Relaxed structures: I-42d ZnCN2(110) on Pc Ag2ZnSiS4(010)

3 cells of ZnCN2(110) on 2 of Ag2ZnSiS4(010), with [1-1-3] along [001]; the film is strained by +4.2% and −3.9% in the plane and +0.6% along its normal. The learned potential PET-MAD placed the film on the substrate, for up to three pairs of terminations. DFT then relaxed up to 6 Å on each side of the interface, with the rest of the substrate held and the rest of the film rigid, and the same atoms of each slab alone.

The interface (24 Ag, 36 C, 72 N, 48 S, 12 Si and 48 Zn atoms), relaxed in r2SCAN+rVV10:
240
Lattice="6.3372 7.8577 0 -6.4669 7.8577 0 0 0 50.4" pbc="T T F"
S -2.709 6.219 6.856
S 3.693 6.219 6.856
S -2.426 9.695 7.181
S 3.976 9.695 7.181
Ag -0.472 5.83 7.736
Ag -0.537 13.687 7.736
S -5.384 7.921 7.783
S 1.018 7.921 7.783
Zn -0.246 1.883 7.921
Zn -0.311 9.741 7.921
Si -3.228 7.889 7.996
Si 3.174 7.889 7.996
Ag -3.052 4.118 8.209
Ag -3.117 11.976 8.209
S 0.747 3.829 8.554
S 0.682 11.687 8.554
S -2.614 7.838 10.083
Ag -0.065 7.834 10.137
S 3.788 7.838 10.083
Ag -0.129 15.692 10.137
Si 0.008 3.986 10.559
S -2.123 4.074 10.629
Si -0.057 11.844 10.559
S -2.188 11.932 10.629
Zn -3.211 5.993 11.335
Zn 3.191 5.993 11.335
S 0.851 5.757 11.384
Ag -3.381 9.839 11.393
Ag 3.022 9.839 11.393
S 0.786 13.615 11.384
S 0.596 2.172 11.529
S 0.531 10.03 11.529
S -2.624 6.128 13.606
S 3.778 6.128 13.606
Ag -0.141 5.905 13.74
Ag -0.206 13.762 13.74
Zn -0.024 2.027 13.779
S -2.413 9.647 13.763
S 3.99 9.647 13.763
Zn -0.089 9.884 13.779
S -5.376 7.997 14.531
S 1.026 7.997 14.531
Si -3.25 7.895 14.63
Si 3.152 7.895 14.63
Ag -3.233 3.929 14.834
Ag 3.169 3.929 14.834
S 0.648 3.872 15.006
S 0.583 11.729 15.006
S -2.586 7.801 16.657
S 3.817 7.801 16.657
Ag 0 0 16.829
Ag -0.065 7.858 16.829
Si -0.017 3.966 17.033
Si -0.082 11.823 17.033
S -2.143 4.068 17.132
S -2.207 11.926 17.132
S 0.821 5.719 17.9
Zn -3.257 5.955 17.884
Zn 3.145 5.955 17.884
Ag -3.375 9.834 17.923
Ag 3.027 9.834 17.923
S 0.756 13.576 17.9
S 0.61 2.199 18.057
S 0.545 10.057 18.057
S -2.606 6.086 20.135
S 3.768 6.122 20.128
Zn -0.008 2.035 20.319
Ag -0.121 5.931 20.253
S -2.376 9.639 20.261
S 3.997 9.617 20.291
Zn -0.059 9.888 20.314
Ag -0.217 13.734 20.289
S -5.312 7.987 20.943
Si -3.193 7.876 21.13
S 1.006 7.994 21.134
Si 3.138 7.878 21.168
Ag 3.074 3.892 21.252
Ag -3.183 3.896 21.412
S 0.631 11.721 21.54
S 0.573 3.887 21.575
S -2.446 7.818 23.14
S 3.775 7.778 23.207
Ag 6.271 7.802 23.154
Ag 0.13 8.081 23.543
S -2.187 12.126 23.485
Si -0.08 3.799 23.625
Si -0.056 11.99 23.551
S -2.197 3.916 23.773
Ag -3.439 10.017 23.809
Ag 2.656 9.745 24.212
Zn -3.179 5.97 24.271
S 0.698 5.656 24.45
S 0.828 13.713 24.378
S 0.648 2.021 24.497
Zn 3.035 5.904 24.451
S 0.344 10.329 24.827
N -2.779 6.122 26.272
N 2.911 6.483 26.464
N 3.426 8.878 26.549
N -3.009 11.394 26.539
C 3.204 7.715 26.561
C -3.217 5.088 26.753
Zn 0.839 6.207 26.77
C -3.308 10.263 26.763
Zn 0.826 1.166 26.935
N -3.679 9.076 26.91
Zn 0.719 11.46 26.922
N -0.31 7.775 27.173
N 2.668 11.886 27.168
N -0.448 13.005 27.342
Zn -2.366 7.711 27.351
N -0.413 2.626 27.487
Zn 4.003 5.1 27.45
Zn 3.919 10.422 27.574
C -0.064 14.13 27.635
C 0.07 8.835 27.666
C 0.064 3.716 27.767
N -6.084 7.405 27.973
N 0.51 4.809 28.093
N 0.39 9.913 28.142
N 3.767 5.014 29.444
N -2.549 7.604 29.397
N 3.685 10.201 29.554
C -2.188 6.519 29.825
C 4.13 9.131 29.927
C -2.306 11.789 29.855
Zn -6.24 7.782 29.968
Zn 0.206 5.175 30.058
Zn 0.101 10.399 30.056
N -1.795 5.42 30.206
N 4.59 8.04 30.24
N -1.884 10.699 30.22
N 1.353 6.767 30.301
N -5.062 9.353 30.265
N 1.269 11.975 30.332
Zn -3.067 9.138 30.52
Zn -3.07 3.95 30.565
Zn 3.341 6.552 30.565
C 1.001 2.557 30.726
C 0.877 13.057 30.749
C 0.922 7.819 30.759
N 0.634 3.621 31.205
N 0.524 8.87 31.234
N 0.534 14.144 31.193
N -2.933 3.716 32.548
N 3.447 6.335 32.548
N -2.977 8.954 32.548
C 3.193 5.221 32.972
C -3.231 7.84 32.972
C 3.15 10.459 32.972
Zn 0.862 3.887 33.2
Zn 0.818 9.125 33.2
Zn 0.775 14.364 33.2
N 2.879 4.112 33.372
N -3.545 6.731 33.372
N 2.835 9.351 33.372
N -0.335 5.421 33.507
N 6.045 8.04 33.507
N -0.378 10.659 33.507
Zn -2.352 5.197 33.682
Zn 4.029 7.816 33.682
Zn -2.395 10.435 33.682
C 0.022 1.292 33.905
C -0.022 6.53 33.905
C -0.065 11.769 33.905
N 0.279 2.404 34.333
N 0.236 7.642 34.333
N 0.193 12.881 34.333
N -2.736 4.956 35.659
N 3.645 7.575 35.659
N -2.779 10.194 35.659
C -2.249 3.936 36.125
C 4.132 6.555 36.125
C -2.292 9.175 36.125
Zn 0.214 2.661 36.317
Zn 0.171 7.9 36.317
Zn 0.127 13.138 36.317
N 1.433 4.224 36.5
N -4.991 6.844 36.5
N 1.39 9.463 36.5
N -1.755 2.908 36.562
N -1.798 8.146 36.562
N -1.841 13.385 36.562
Zn -3.02 6.584 36.744
Zn 3.36 9.203 36.744
Zn -3.063 11.823 36.744
C 0.943 5.253 36.938
C -5.481 7.872 36.938
C 0.899 10.491 36.938
N 0.501 1.035 37.404
N 0.458 6.274 37.404
N 0.414 11.512 37.404
N -2.872 6.27 38.73
N 3.508 8.889 38.73
N -2.915 11.509 38.73
C -3.255 5.204 39.172
C 3.125 7.823 39.172
C -3.298 10.443 39.172
Zn 0.746 1.307 39.386
Zn 0.703 6.545 39.386
Zn 0.659 11.784 39.386
N 2.717 6.747 39.592
N -3.707 9.367 39.592
N 2.674 11.986 39.592
N -0.425 2.868 39.683
N -0.468 8.107 39.683
N -0.512 13.345 39.683
Zn 3.978 5.218 39.82
Zn -2.446 7.837 39.82
Zn 3.934 10.456 39.82
C -0.064 3.957 40.109
C -0.107 9.195 40.109
C -0.15 14.434 40.109
N 0.252 5.043 40.558
N -6.172 7.662 40.558
N 0.209 10.281 40.558
N 3.683 4.952 41.797
N -2.74 7.571 41.797
N 3.64 10.19 41.797
C -2.417 6.502 42.28
C 3.963 9.121 42.28
C -2.461 11.741 42.28
Zn -0.005 5.211 42.597
Zn 3.061 6.574 42.615
Zn -6.429 7.83 42.597
Zn -3.363 9.193 42.615
Zn -0.048 10.449 42.597
Zn 3.018 11.812 42.615
N -2.046 5.414 42.696
N 4.335 8.034 42.696
N -2.089 10.653 42.696
N 1.223 6.666 43.029
N -5.201 9.285 43.029
N 1.18 11.904 43.029
C 0.785 2.556 43.288
C 0.742 7.795 43.288
C 0.698 13.033 43.288
N 0.297 3.604 43.559
N 0.254 8.843 43.559
N 0.211 14.081 43.559

The strained slab of I-42d ZnCN2(110) alone (36 C, 72 N and 36 Zn atoms), relaxed in r2SCAN+rVV10:
144
Lattice="6.3372 7.8577 0 -6.4669 7.8577 0 0 0 30.24" pbc="T T F"
N -2.636 6.215 6.488
N 3.744 8.834 6.488
N -2.679 11.454 6.488
C -3.076 5.157 6.809
C 3.305 7.777 6.809
C -3.119 10.396 6.809
N 2.85 6.643 7.107
N -3.573 9.262 7.107
N 2.807 11.881 7.107
N -0.259 2.735 7.407
N -0.302 7.974 7.407
N -0.345 13.212 7.407
Zn 1.047 1.306 7.493
Zn 4.079 5.181 7.489
Zn 1.003 6.545 7.493
Zn -2.345 7.8 7.489
Zn 4.036 10.419 7.489
Zn 0.96 11.783 7.493
C 0.098 3.829 7.826
C 0.055 9.067 7.826
C 0.012 14.306 7.826
N 0.402 4.91 8.3
N -6.022 7.529 8.3
N 0.359 10.148 8.3
N 3.849 5.041 9.56
N -2.575 7.661 9.56
N 3.806 10.28 9.56
C -2.224 6.587 10.017
C 4.157 9.206 10.017
C -2.267 11.825 10.017
Zn 0.125 5.204 10.27
Zn -6.299 7.823 10.27
Zn 0.081 10.443 10.27
N -1.837 5.501 10.442
N 1.349 6.776 10.423
N 4.543 8.12 10.442
N -5.074 9.395 10.423
N -1.88 10.74 10.442
N 1.306 12.014 10.423
Zn -3.028 3.947 10.681
Zn 3.353 6.566 10.681
Zn -3.071 9.186 10.681
C 0.986 2.598 10.886
C 0.942 7.836 10.886
C 0.899 13.075 10.886
N 0.609 3.653 11.37
N 0.566 8.892 11.37
N 0.523 14.13 11.37
N -2.919 3.713 12.694
N 3.461 6.333 12.694
N -2.962 8.952 12.694
C 3.207 5.218 13.118
C -3.216 7.838 13.118
C 3.164 10.457 13.118
Zn 0.876 3.884 13.346
Zn 0.833 9.123 13.346
Zn 0.789 14.361 13.346
N 2.893 4.11 13.518
N -3.531 6.729 13.518
N 2.85 9.348 13.518
N -0.321 5.418 13.653
N 6.06 8.037 13.653
N -0.364 10.656 13.653
Zn -2.338 5.194 13.828
Zn 4.043 7.813 13.828
Zn -2.381 10.432 13.828
C 0.036 1.289 14.051
C -0.007 6.528 14.051
C -0.051 11.766 14.051
N 0.293 2.401 14.479
N 0.25 7.64 14.479
N 0.207 12.878 14.479
N -2.721 4.953 15.805
N 3.659 7.573 15.805
N -2.765 10.192 15.805
C -2.235 3.934 16.27
C 4.146 6.553 16.27
C -2.278 9.172 16.27
Zn 0.228 2.659 16.463
Zn 0.185 7.897 16.463
Zn 0.141 13.135 16.463
N 1.447 4.222 16.646
N -4.976 6.841 16.646
N 1.404 9.46 16.646
N -1.74 2.905 16.708
N -1.784 8.144 16.708
N -1.827 13.382 16.708
Zn -3.006 6.582 16.89
Zn 3.375 9.201 16.89
Zn -3.049 11.82 16.89
C 0.957 5.25 17.084
C -5.467 7.87 17.084
C 0.913 10.489 17.084
N 0.515 1.032 17.55
N 0.472 6.271 17.55
N 0.428 11.509 17.55
N -2.858 6.268 18.876
N 3.522 8.887 18.876
N -2.901 11.506 18.876
C -3.241 5.202 19.318
C 3.14 7.821 19.318
C -3.284 10.44 19.318
Zn 0.76 1.304 19.532
Zn 0.717 6.543 19.532
Zn 0.674 11.781 19.532
N 2.731 6.745 19.738
N -3.693 9.364 19.738
N 2.688 11.983 19.738
N -0.411 2.866 19.829
N -0.454 8.104 19.829
N -0.497 13.343 19.829
Zn 3.992 5.215 19.966
Zn -2.432 7.834 19.966
Zn 3.949 10.453 19.966
C -0.049 3.954 20.255
C -0.092 9.193 20.255
C -0.136 14.431 20.255
N 0.266 5.04 20.704
N -6.157 7.659 20.704
N 0.223 10.279 20.704
N 3.698 4.949 21.943
N -2.726 7.569 21.943
N 3.654 10.188 21.943
C -2.403 6.5 22.426
C 3.977 9.119 22.426
C -2.446 11.738 22.426
Zn 0.009 5.208 22.744
Zn -6.415 7.828 22.744
Zn -0.034 10.447 22.744
N -2.032 5.412 22.842
Zn 3.075 6.571 22.761
N 4.349 8.031 22.842
Zn -3.349 9.19 22.761
N -2.075 10.65 22.842
Zn 3.032 11.809 22.761
N 1.237 6.663 23.175
N -5.187 9.283 23.175
N 1.194 11.902 23.175
C 0.799 2.554 23.433
C 0.756 7.792 23.433
C 0.713 13.031 23.433
N 0.311 3.602 23.704
N 0.268 8.84 23.704
N 0.225 14.079 23.704
